Relaxed structures: Pnma Sb2S3(101) on F-43m SiGe(110)

1 cell of Sb2S3(101) on 3 of SiGe(110), with [010] along [1-10]; the film is strained by +3.5% and +1.9% in the plane and −1.5% along its normal. The learned potential PET-MAD placed the film on the substrate, for up to three pairs of terminations. DFT then relaxed up to 6 Å on each side of the interface, with the rest of the substrate held and the rest of the film rigid, and the same atoms of each slab alone.

The interface (36 Ge, 6 H, 36 S, 24 Sb and 36 Si atoms), relaxed in r2SCAN+rVV10:
138
Lattice="3.9106 0 0 0 16.5915 0 0 0 61.44" pbc="T T F"
H 0.014 0.519 6.714
H 1.962 3.64 6.684
H 0.014 6.05 6.714
H 1.962 9.171 6.684
H 0.014 11.581 6.714
H 1.962 14.701 6.684
Si 0.007 1.399 7.921
Ge 1.963 2.748 7.937
Si 0.007 6.929 7.921
Ge 1.963 8.278 7.937
Si 0.007 12.46 7.921
Ge 1.963 13.809 7.937
Ge 0.007 0.002 9.857
Si 1.961 4.153 9.856
Ge 0.007 5.533 9.857
Si 1.961 9.684 9.856
Ge 0.007 11.063 9.857
Si 1.961 15.214 9.856
Si 0.003 1.384 11.809
Ge 1.959 2.767 11.811
Si 0.003 6.914 11.809
Ge 1.959 8.297 11.811
Si 0.003 12.445 11.809
Ge 1.959 13.828 11.811
Ge 0 0 13.765
Si 1.955 4.148 13.765
Ge 0 5.53 13.765
Si 1.955 9.678 13.765
Ge 0 11.061 13.765
Si 1.955 15.209 13.765
Si 0 1.383 15.72
Ge 1.955 2.765 15.72
Si 0 6.913 15.72
Ge 1.955 8.296 15.72
Si 0 12.444 15.72
Ge 1.955 13.826 15.72
Ge 0 0 17.676
Si 1.955 4.148 17.676
Ge 0 5.53 17.676
Si 1.955 9.678 17.676
Ge 0 11.061 17.676
Si 1.955 15.209 17.676
Si 0 1.383 19.631
Ge 1.955 2.765 19.631
Si 0 6.913 19.631
Ge 1.955 8.296 19.631
Si 0 12.444 19.631
Ge 1.955 13.826 19.631
Ge 0 0 21.586
Si 1.955 4.148 21.586
Ge 0 5.53 21.586
Si 1.955 9.678 21.586
Ge 0 11.061 21.586
Si 1.955 15.209 21.586
Si 0 1.383 23.542
Ge 1.955 2.765 23.542
Si 0 6.913 23.542
Ge 1.955 8.296 23.542
Si 0 12.444 23.542
Ge 1.955 13.826 23.542
Si 1.954 4.186 25.457
Ge 3.909 5.57 25.533
Si 1.954 9.674 25.508
Ge 3.909 11.068 25.517
Si 1.954 15.167 25.54
Ge 3.909 16.547 25.459
Si 3.908 1.382 27.364
Ge 1.953 2.758 27.359
Si 3.908 6.971 27.499
Ge 1.953 8.363 27.533
Ge 1.953 13.727 27.479
Si 3.908 12.343 27.554
Si 1.953 4.218 29.23
Ge 3.908 16.461 29.206
Si 1.952 9.944 29.352
Ge 3.908 5.606 29.502
Si 1.953 15.093 29.481
Ge 3.907 11.33 29.738
S 3.907 1.101 31.188
S 1.952 8.851 31.29
Sb 1.952 2.782 31.372
S 1.946 14.601 31.561
Sb 3.907 7.19 31.872
Sb 3.895 13.186 32.992
S 1.952 5.576 33.25
Sb 3.907 3.584 33.994
S 3.899 15.257 34.294
S 1.952 1.878 34.546
S 3.907 8.358 34.607
S 1.938 12.389 34.824
Sb 1.951 6.887 35.445
Sb 1.905 14.562 36.082
S 3.908 4.584 36.16
Sb 1.953 2.283 37.016
S 3.909 0.648 37.132
Sb 3.905 11.114 37.488
S 3.905 13.627 37.839
S 3.907 7.904 38.135
S 1.947 10.952 39.11
S 1.955 5.22 39.4
Sb 1.951 7.726 39.758
S 1.945 1.604 40.123
Sb 3.905 16.563 40.242
Sb 0.001 4.469 41.102
S 1.95 14.22 41.173
Sb 3.909 12.188 41.659
S 3.904 6.737 42.02
S 1.956 10.489 42.412
S 3.905 0.226 42.739
S 1.95 3.991 43.115
Sb 1.95 15.113 43.473
Sb 1.945 6.258 44.039
S 3.905 13.075 43.958
Sb 1.953 10.742 44.908
S 3.909 9.107 45.023
Sb 3.905 2.982 45.38
S 3.905 5.495 45.73
S 3.907 16.363 46.027
S 1.947 2.819 47.002
S 1.955 13.679 47.292
Sb 1.951 16.185 47.65
S 1.945 10.063 48.015
Sb 3.905 8.43 48.133
Sb 3.909 12.913 48.968
S 1.949 6.081 49.12
Sb 3.898 4.079 49.579
S 3.908 15.211 49.838
S 1.951 2.348 50.335
S 3.902 8.661 50.657
S 1.956 12.478 50.9
Sb 1.942 6.98 51.391
S 3.903 4.976 51.856
Sb 1.952 14.714 51.9
Sb 1.949 2.525 52.793
S 3.906 0.939 53.039
Sb 0.001 11.415 53.207
S 3.91 13.908 53.543
S 1.956 11.04 54.745

The strained slab of Pnma Sb2S3(101) alone (36 S and 24 Sb atoms), relaxed in r2SCAN+rVV10:
60
Lattice="3.9106 0 0 0 16.5915 0 0 0 38.4" pbc="T T F"
S 3.903 16.241 6.968
S 1.949 13.407 8.21
Sb 1.948 15.898 8.52
S 1.948 9.787 8.757
Sb 3.902 8.195 8.988
S 1.949 5.739 9.941
Sb 3.907 12.606 9.858
Sb 3.906 3.733 10.409
S 3.904 14.846 10.859
S 1.951 2.037 11.142
S 3.903 8.373 11.452
S 1.947 12.109 11.906
Sb 1.942 6.647 12.218
S 3.904 4.646 12.672
Sb 1.945 14.399 12.801
Sb 1.951 2.277 13.66
S 3.907 0.643 13.776
Sb 3.904 11.109 14.132
S 3.904 13.622 14.483
S 3.905 7.899 14.779
S 1.945 10.947 15.754
S 1.953 5.215 16.044
Sb 1.95 7.721 16.402
S 1.943 1.599 16.767
Sb 3.904 16.557 16.886
Sb 3.909 4.464 17.746
S 1.949 14.215 17.818
Sb 3.907 12.183 18.303
S 3.902 6.731 18.664
S 1.954 10.484 19.056
S 3.903 0.22 19.384
S 1.948 3.986 19.759
Sb 1.948 15.108 20.117
S 3.904 13.069 20.602
Sb 1.943 6.252 20.684
Sb 1.951 10.736 21.552
S 3.907 9.102 21.668
Sb 3.904 2.976 22.024
S 3.904 5.489 22.375
S 3.905 16.358 22.671
S 1.945 2.814 23.646
S 1.953 13.674 23.936
Sb 1.95 16.18 24.294
S 1.943 10.057 24.659
Sb 3.904 8.425 24.778
Sb 3.908 12.908 25.612
S 1.947 6.075 25.764
Sb 3.896 4.074 26.223
S 3.907 15.206 26.482
S 1.949 2.343 26.979
S 3.9 8.656 27.302
S 1.955 12.472 27.544
Sb 1.94 6.974 28.035
S 3.901 4.97 28.501
Sb 1.951 14.709 28.544
Sb 1.948 2.52 29.438
S 3.904 0.933 29.683
Sb 3.91 11.41 29.852
S 3.908 13.902 30.188
S 1.954 11.034 31.39
